Relaxed structures: Ge/Si0.84375Ge0.15625 on Si0.3125Ge0.6875(001)

Each layer is strained to the substrate's lattice, and an alloy is one quasirandom cell.

A superlattice of the two layers (Ge56Si40), relaxed in r2SCAN:
96
Lattice="7.8941 0 0 0 7.8941 0 0 0 33.2141" pbc="T T T"
Ge 0.006 0.023 0.722
Ge 0 3.924 0.723
Ge 3.947 3.949 0.689
Ge 3.942 7.892 0.697
Ge 1.979 0.002 2.144
Ge 5.915 0.002 2.135
Ge 1.981 3.944 2.137
Ge 5.913 3.945 2.136
Ge 1.979 1.975 3.567
Ge 5.916 1.973 3.564
Ge 1.975 5.919 3.563
Ge 5.919 5.921 3.56
Ge 0 1.974 4.988
Ge 3.947 1.974 4.996
Ge 0 5.92 4.987
Ge 3.947 5.92 4.99
Ge 0 0 6.415
Ge -0.001 3.948 6.416
Ge 3.948 3.949 6.419
Ge 3.947 7.893 6.418
Ge 1.973 0 7.843
Ge 5.921 0 7.843
Ge 1.973 3.948 7.844
Ge 5.921 3.948 7.844
Ge 1.974 1.973 9.27
Ge 5.92 1.974 9.269
Ge 1.974 5.921 9.271
Ge 5.92 5.921 9.27
Ge 3.948 1.974 10.698
Ge 7.893 1.973 10.695
Ge 3.948 5.921 10.699
Ge 7.893 5.922 10.696
Ge 3.948 0.001 12.127
Ge 7.892 0 12.123
Ge 0 3.947 12.119
Ge 3.947 3.947 12.127
Ge 1.968 3.949 13.549
Ge 1.971 7.893 13.547
Ge 5.925 3.949 13.55
Ge 5.922 7.893 13.557
Ge 1.966 1.972 14.969
Ge 5.928 1.978 14.978
Ge 1.968 5.922 14.976
Ge 5.926 5.917 14.985
Ge 0.004 1.97 16.422
Ge 3.942 1.996 16.388
Ge 0.004 5.924 16.422
Ge 3.942 5.901 16.398
Si 0.001 0.001 17.809
Ge 3.946 0.007 17.803
Si 0.025 3.946 17.786
Si 3.921 3.941 17.777
Si 1.977 3.942 19.127
Ge 5.917 3.942 19.128
Si 1.951 0.003 19.152
Si 5.943 0.003 19.153
Si 1.971 1.976 20.476
Si 5.924 1.952 20.497
Si 1.995 5.917 20.457
Si 5.9 5.94 20.477
Si 0.003 1.973 21.815
Si 3.944 1.969 21.809
Ge 0.004 5.921 21.821
Si 3.944 5.925 21.814
Si 3.944 0.006 23.147
Si 3.947 3.942 23.14
Si 0.004 0.03 23.169
Si 0 3.917 23.161
Si 1.977 0.011 24.483
Si 5.917 0.011 24.484
Si 1.973 3.936 24.476
Si 5.921 3.937 24.477
Si 1.974 1.974 25.824
Si 5.921 1.978 25.83
Si 1.969 5.921 25.776
Si 5.926 5.917 25.783
Si 3.943 1.995 27.144
Ge 3.943 5.897 27.14
Si 0.004 1.971 27.166
Ge 0.004 5.924 27.165
Si 0.001 0.026 28.532
Ge 3.947 0.03 28.526
Si 0.024 3.921 28.51
Si 3.922 3.917 28.503
Si 1.952 0.012 29.877
Si 5.942 0.012 29.879
Si 1.976 3.933 29.854
Ge 5.917 3.932 29.855
Si 1.97 1.976 31.212
Si 5.924 1.952 31.235
Si 1.997 5.917 31.17
Si 5.898 5.94 31.192
Si 0.004 1.974 32.546
Si 3.943 1.968 32.537
Ge 0.004 5.919 32.53
Si 3.943 5.925 32.524
